Relaxed structures: AgHf on amorphous SiO2

The learned potential PET-MAD made the oxide and the electrode by melting and quenching. DFT then relaxed the atoms toward forces of 0.1 eV/Å.

A periodic stack of oxide and electrode (Ag31Hf30O68Si34), relaxed in r2SCAN:
163
Lattice="10.5 0 0 0 10.5 0 0 0 24.8038" pbc="T T T"
Si 6.312 5.101 0.194
Si 3.544 6.194 0.217
O 2.654 4.843 0.444
O 8.851 3.04 0.546
Si 3.704 0.465 0.598
O 5.047 5.928 0.692
O 5.121 10.141 0.74
Si 0.037 7.43 0.847
O 7.752 10.258 0.812
O 0.35 5.853 0.953
O 8.922 7.509 0.959
O 2.521 9.943 0.962
O 3.028 7.371 1.176
O 7.437 5.23 1.356
Si 1.404 4.769 1.481
O 3.505 1.758 1.556
O 0.664 3.32 1.637
Si 9.652 2.743 1.939
Si 2.377 8.643 1.904
Si 8.097 6.556 1.985
O 0.789 8.291 2.012
O 9.577 1.107 2.196
Si 8.104 0.391 2.264
O 7.09 1.613 2.498
O 6.918 7.456 2.618
O 5.207 3.416 2.845
O 1.989 5.203 2.941
Si 3.952 2.353 2.984
O 9.187 6.181 3.122
O 8.964 3.428 3.246
O 3.132 8.981 3.292
O 7.836 9.795 3.445
Si 6.153 2.288 3.61
O 4.853 1.26 3.817
O 2.819 2.953 3.949
Si 7.062 8.416 3.907
Si 1.954 4.287 4.271
O 5.546 8.572 4.457
O 0.504 3.749 4.56
Si 9.367 6.592 4.671
Si 3.925 8.784 4.685
Si 9.419 3.555 4.851
O 0.411 7.018 4.948
O 8.164 7.698 4.924
O 6.815 2.754 4.965
O 9.059 5.173 5.479
O 3.137 7.525 5.459
O 2.347 5.161 5.604
O 3.748 9.867 5.868
Si 1.644 6.818 6.087
Ag 8.703 10.195 6.198
Ag 2.171 1.662 6.585
Hf 7.425 2.414 6.842
Ag 10.042 2.082 6.906
Ag 4.562 2.889 7.212
Ag 6.011 10.274 7.294
Hf 3.388 8.598 7.488
Hf 2.225 4.585 7.722
Hf 9.579 4.913 7.747
Ag 0.603 9.875 7.803
Ag 8.732 7.897 7.91
Ag 6.024 7.495 8.083
Hf 6.366 4.781 8.532
Ag 3.519 0.757 8.747
Hf 0.927 7.145 8.69
Hf 8.395 0.187 8.942
Hf 0.921 1.936 9.265
Hf 5.937 1.81 9.46
Hf 8.48 3.104 9.741
Ag 3.5 3.553 10.027
Hf 3.444 6.637 10.009
Hf 5.51 9.31 10.063
Hf 8.637 6.255 10.259
Hf 2.366 9.457 10.364
Hf 0.658 4.611 10.486
Ag 9.978 9.181 10.745
Ag 5.928 6.572 10.851
Ag 5.955 3.929 11.335
Ag 10.233 1.395 11.726
Hf 7.485 0.731 11.775
Hf 1.27 7.143 11.903
Ag 7.614 8.367 11.991
Ag 4.53 0.547 12.142
Ag 2.345 2.277 12.203
Ag 8.52 3.825 12.508
Hf 4.072 8.191 12.699
Ag 1.638 10.095 12.946
Hf 3.438 5.294 13.219
Hf 9.451 6.372 13.399
Hf 6.454 6.085 13.471
Ag 0.76 4.255 13.58
Hf 5.871 2.631 13.744
Hf 9.591 9.323 13.904
Hf 8.781 1.705 14.309
Hf 6.52 9.731 14.286
Hf 1.705 7.647 14.808
Hf 3.626 10.425 14.907
Ag 2.901 2.701 14.965
Hf 7.971 4.348 15.427
Hf 4.642 7.47 15.475
Ag 0.849 0.432 15.607
Ag 5.121 4.541 15.661
Hf 7.929 7.443 15.73
Ag 0.17 3.083 16.127
Ag 2.496 5.23 16.104
Ag 6.285 1.86 16.281
Ag 10.319 5.867 16.275
Ag 8.485 10.424 16.459
Ag 10.472 8.544 16.921
Ag 5.556 9.745 17.001
Ag 2.743 8.944 17.204
O 7.324 10.108 18.895
O 9.127 1.514 19.158
O 1.475 1.844 19.274
O 6.54 7.213 19.345
O 6.672 2.266 19.537
O 4.131 2.584 19.554
Si 7.685 1.025 19.744
O 1.075 5.726 19.822
Si 6.857 8.752 19.771
Si 10.476 1.934 19.949
O 5.65 4.732 19.994
Si 2.758 2.14 20.273
Si 5.493 3.132 20.256
O 10.287 3.458 20.529
Si 6.3 6.104 20.579
O 5.777 9.457 20.815
Si 1.024 4.447 20.897
O 2.888 7.242 20.985
O 7.997 8.644 20.973
O 0.039 0.854 21.124
O 2.294 3.461 21.107
Si 1.363 6.753 21.095
O 3.095 0.875 21.229
O 7.708 5.655 21.267
O 7.638 0.668 21.35
O 0.466 8.027 21.516
O 5.346 6.891 21.642
O 5.427 2.861 21.872
Si 7.08 9.701 21.851
O 1.09 5.505 22.157
Si 3.943 7.527 22.179
Si 3.009 0.052 22.62
O 3.756 9.108 22.568
Si 0.029 0.568 22.689
Si 8.286 5.791 22.789
O 7.796 2.91 22.869
Si 10.124 8.274 22.895
O 8.932 7.23 22.958
O 9.536 9.806 22.977
O 1.457 10.427 23.042
Si 6.256 2.683 23.257
O 9.387 4.684 23.3
O 10.203 1.973 23.432
O 6.727 9.352 23.379
O 3.534 6.669 23.483
O 6.969 5.789 23.704
O 3.61 0.925 23.849
Si 9.117 3.145 23.758
O 6.245 1.232 23.899
O 0.526 8.003 24.216
O 5.811 3.652 24.478
Si 6.465 10.346 24.652

A periodic stack of oxide and electrode (Ag31Hf30O68Si34), relaxed in r2SCAN:
163
Lattice="10.5 0 0 0 10.5 0 0 0 26.7935" pbc="T T T"
O 2.444 7.324 0.094
O 7.04 7.518 0.253
O 5.51 5.309 0.51
Si 3.531 8.398 0.625
Si 5.305 3.762 0.932
O 9.454 3.855 1.035
O 6.79 3.132 1.099
Si 0.333 4.719 1.139
Si 6.024 6.687 1.192
O 7.405 9.954 1.266
O 1.661 3.836 1.435
O 4.725 7.629 1.402
O 2.884 9.433 1.672
Si 8.232 3.154 1.85
O 2.627 1.532 2.109
O 8.673 1.627 2.122
O 4.287 3.661 2.206
Si 2.752 3.119 2.387
O 0.128 5.768 2.356
Si 8.095 0.175 2.527
O 6.838 6.291 2.542
Si 2.655 0.064 2.78
O 9.285 9.706 3.009
O 7.957 3.947 3.239
O 1.28 10.231 3.541
O 7.045 0.389 3.743
Si 7.492 5.414 3.743
O 3.824 0.1 3.903
O 2.395 3.442 3.931
Si 10.426 6.263 3.879
O 0.333 7.813 3.97
Si 0.008 9.375 3.999
O 8.858 6.103 4.308
O 4.853 7.471 4.475
O 0.983 5.492 4.842
O 6.311 5.233 4.859
Si 2.205 4.484 5.149
O 0.118 1.838 5.16
Si 6.82 0.301 5.341
Si 5.003 6.065 5.341
O 3.633 5.214 5.424
Si 3.942 0.344 5.496
O 10.092 9.785 5.524
O 5.412 1.06 5.724
O 6.597 9.227 5.729
Si 5.226 8.356 5.83
Si 9.747 0.768 6.075
O 8.136 0.942 6.091
O 2.665 1.146 6.06
O 4.03 9.382 6.212
Si 1.317 2.007 6.301
O 1.749 3.56 6.424
O 5.338 6.961 6.716
O 0.254 1.2 7.386
Ag 4.865 1.685 8.54
Ag 0.521 8.425 8.461
Ag 6.902 4.302 8.918
Ag 10.145 3.865 9.161
Ag 6.436 7.178 9.211
Ag 8.442 9.319 9.231
Ag 7.651 1.601 9.33
Ag 2.537 3.077 9.439
Ag 3.204 8.296 9.433
Ag 4.339 5.207 9.61
Hf 0.125 1.012 9.771
Ag 9.033 6.321 9.869
Hf 1.53 5.96 10.177
Hf 5.88 9.954 10.254
Hf 3.047 0.367 10.632
Hf 5.143 2.807 11.03
Hf 10.377 8.666 11.134
Hf 8.336 3.587 11.294
Hf 4.854 7.221 11.549
Hf 0.944 3.19 11.737
Hf 8.445 0.422 11.964
Hf 7.589 7.861 12.023
Hf 2.292 8.159 12.419
Hf 3.146 5.063 12.595
Hf 10.236 5.768 12.633
Hf 1.041 0.411 12.899
Hf 4.869 9.944 13.071
Hf 6.363 5.043 13.217
Ag 3.38 2.085 13.252
Hf 6.455 2.154 13.536
Hf 9.383 2.539 13.93
Hf 9.924 8.497 14.065
Hf 4.389 7.096 14.425
Hf 1.294 4.108 14.827
Ag 7.335 7.505 14.776
Hf 7.454 10.363 14.868
Ag 1.377 6.814 15.089
Ag 2.658 9.371 15.202
Hf 4.368 3.879 15.262
Hf 8.95 5.283 15.4
Ag 10.143 0.24 15.663
Ag 2.013 1.552 15.715
Hf 4.819 0.902 15.892
Hf 7.287 2.659 16.322
Ag 6.19 5.69 16.369
Hf 5.727 8.689 16.833
Ag 10.097 2.926 16.996
Ag 3.341 6.151 16.967
Hf 8.842 7.751 17.404
Hf 0.447 5.636 17.638
Ag 1.23 8.499 17.556
Ag 8.039 0.086 17.675
Ag 2.491 3.433 17.66
Ag 3.008 0.167 18.006
Ag 5.27 3.671 18.168
Ag 8.093 4.655 18.18
Ag 0.217 0.549 18.263
Ag 5.608 0.85 18.57
Ag 6.054 6.636 18.93
Ag 3.774 8.169 18.93
O 9.592 6.711 19.087
Ag 3.457 5.385 19.551
Si 0.864 9.124 20.068
O 1.056 2.314 20.476
O 0.331 5.002 20.525
Si 10.166 6.512 20.602
O 2.015 10.203 20.746
O 0.851 7.598 20.831
O 9.964 9.655 20.851
Si 0.303 3.546 21.256
Si 1.702 1.131 21.445
O 9.273 3.122 21.454
O 8.974 6.542 21.7
O 6.695 2.839 21.982
O 8.415 0.699 22.238
O 2.946 1.922 22.151
Si 8.209 2.277 22.315
O 3.773 7.196 22.322
Si 9.783 10.332 22.3
O 6.609 7.604 22.439
O 0.556 0.815 22.573
O 1.077 3.696 22.694
O 3.522 4.595 22.692
Si 7.844 6.615 22.858
Si 2.612 3.273 23.016
O 7.136 5.207 23.15
Si 5.139 7.715 23.112
Si 6.776 3.676 23.412
Si 3.545 6.017 23.478
O 9.681 9.322 23.535
O 4.915 9.209 23.651
O 8.14 2.863 23.867
O 8.542 7.115 24.232
O 4.911 6.531 24.268
O 5.51 3.471 24.357
O 2.324 6.019 24.535
O 2.939 2.896 24.557
Si 9.548 8.281 24.742
O 4.729 0.976 24.875
Si 4.423 2.527 25.094
O 0.501 7.718 25.121
Si 5.047 9.924 25.09
O 6.551 9.727 25.619
Si 1.481 6.634 25.784
O 8.972 8.976 26.089
O 4.037 9.256 26.151
O 0.606 5.497 26.54
O 4.497 2.898 26.644
Si 7.493 9.04 26.727

A periodic stack of oxide and electrode (Ag31Hf30O68Si34), relaxed in r2SCAN:
163
Lattice="10.5 0 0 0 10.5 0 0 0 27.8359" pbc="T T T"
O 4.937 1.832 0.054
O 7.897 8.691 0.571
Si 9.27 7.839 0.774
Si 6.436 9.236 0.97
O 2.865 0.588 1.06
Si 5.531 1.676 1.548
O 10.217 8.916 1.475
O 6.317 0.257 1.614
O 9.465 6.489 1.685
O 5.999 8.084 1.992
O 6.155 3.126 2.068
O 0.637 0.633 2.168
O 3.829 4.692 2.349
O 1.628 6.326 2.252
Si 2.206 0.965 2.517
O 4.252 1.94 2.627
Si 0.092 5.955 2.744
Si 10.174 9.977 2.664
Si 4.771 3.503 2.931
O 0.046 4.347 2.945
Si 3.003 5.939 3.041
O 8.717 0.078 3.136
O 1.823 2.419 3.209
O 4.038 7.155 3.279
Si 5.555 7.681 3.457
O 2.78 10.383 3.605
Si 0.493 3.098 3.886
O 0.28 9.265 3.977
O 9.618 2.276 4.171
O 6.514 6.582 4.213
O 10.248 6.603 4.188
O 5.729 9.027 4.35
Si 8.633 1.02 4.485
O 4.971 3.811 4.482
O 2.5 5.556 4.51
O 7.081 1.429 4.861
Si 3.067 10.38 5.207
O 4.198 1.075 5.335
O 1.068 3.53 5.353
Si 0.167 9.68 5.532
O 9.369 0.167 5.686
Si 1.934 4.814 5.81
Si 6.88 6.441 5.811
Si 10.086 6.718 5.788
Si 5.747 1.301 5.857
O 3.799 9.099 5.948
O 1.58 10.419 5.918
Si 5.435 9.041 5.956
Si 4.924 4.047 6.091
O 8.493 6.345 6.087
O 10.365 8.259 6.287
O 6.026 5.197 6.41
O 0.789 5.811 6.475
O 3.366 4.388 6.559
O 6.213 7.752 6.554
O 6.042 10.392 6.637
O 5.564 2.675 6.711
Ag 8.513 1.642 8.726
Ag 9.851 9.129 8.757
Ag 7.705 4.304 9.063
Ag 6.885 7.939 9.172
Ag 2.556 4.328 9.254
Ag 5.33 10.352 9.31
Ag 3.076 1.517 9.404
Ag 1.369 6.954 9.447
Ag 10.357 3.88 9.978
Ag 5.213 3.361 10.087
Ag 9.079 6.519 10.111
Hf 0.329 1.003 10.354
Hf 2.713 9.419 10.552
Hf 7.997 10.157 10.722
Ag 6.582 5.803 11.173
Hf 3.733 6.099 11.226
Hf 0.046 8.693 11.445
Hf 8.112 2.696 11.454
Hf 5.471 8.547 11.617
Hf 2.597 2.984 11.806
Hf 5.679 0.984 11.956
Hf 0.706 5.727 11.969
Ag 8.372 7.583 12.73
Ag 9.176 0.56 12.967
Hf 5.332 3.768 13
Hf 1.52 0.375 13.055
Hf 2.448 7.985 13.182
Hf 0.154 3.24 13.546
Hf 8.085 4.969 13.502
Hf 2.839 5.126 13.84
Hf 5.442 6.826 14.039
Hf 4.262 10.057 14.099
Hf 6.981 9.42 14.204
Ag 10.181 8.957 14.506
Hf 7.336 2.111 14.552
Hf 3.18 2.397 14.77
Hf 0.254 6.147 14.913
Ag 10.235 1.242 15.466
Hf 5.807 4.449 15.841
Hf 8.042 6.971 15.815
Ag 3.063 7.609 15.846
Ag 8.953 4.102 15.998
Hf 2.154 10.371 16.055
Hf 5.305 1.051 16.486
Hf 8.216 10.215 16.619
Ag 3.139 5.008 16.698
Hf 5.677 8.28 16.74
Hf 0.989 3.219 16.859
Ag 0.138 8.402 17.13
Hf 7.586 2.491 17.728
Ag 10.16 5.734 17.968
Ag 0.154 0.672 18.222
Ag 2.913 1.655 18.232
Ag 7.152 5.388 18.226
Ag 4.941 3.462 18.406
Ag 2.184 7.019 18.366
Ag 3.608 9.462 18.353
Ag 8.076 8.029 18.497
Ag 6.332 10.398 18.808
Ag 2.137 4.303 19.242
Ag 9.975 3.248 19.272
O 9.277 9.081 20.452
O 1.654 8.181 20.927
O 7.285 7.531 21.294
Si 0.253 8.947 21.253
O 4.49 8.033 21.427
O 0.708 10.49 21.394
O 2.933 6.005 21.61
Si 2.923 7.619 21.784
Si 8.439 8.577 21.802
O 5.5 5.62 21.922
Si 5.828 7.221 21.98
O 1.249 2.382 22.295
Si 4.041 5.232 22.534
O 9.918 8.201 22.497
O 3.518 3.714 22.575
Si 0.767 0.9 22.703
O 7.665 9.518 22.894
Si 2.06 3.418 23.237
O 2.653 7.947 23.359
O 6.021 7.648 23.537
O 9.898 0.838 23.636
O 1.185 4.764 23.554
O 1.645 0.158 23.897
O 4.025 5.852 24.046
Si 6.917 8.83 24.187
O 2.317 2.718 24.662
Si 3.188 7.111 24.661
O 10.04 6.447 24.843
Si 0.31 0.196 24.874
Si 0.8 5.432 25.004
O 5.911 9.793 25.019
O 8.039 8.173 25.151
O 10.401 9.233 25.399
O 1.997 6.414 25.509
Si 9.566 7.833 25.573
O 3.975 8.105 25.652
O 0.453 1.359 26.011
Si 1.407 2.698 25.999
O 0.627 4.143 26.026
Si 4.74 9.452 26.115
O 3.667 0.157 26.357
O 9.711 7.439 27.127
O 2.472 2.487 27.188
Si 3.453 1.25 27.548
O 5.472 9.184 27.525
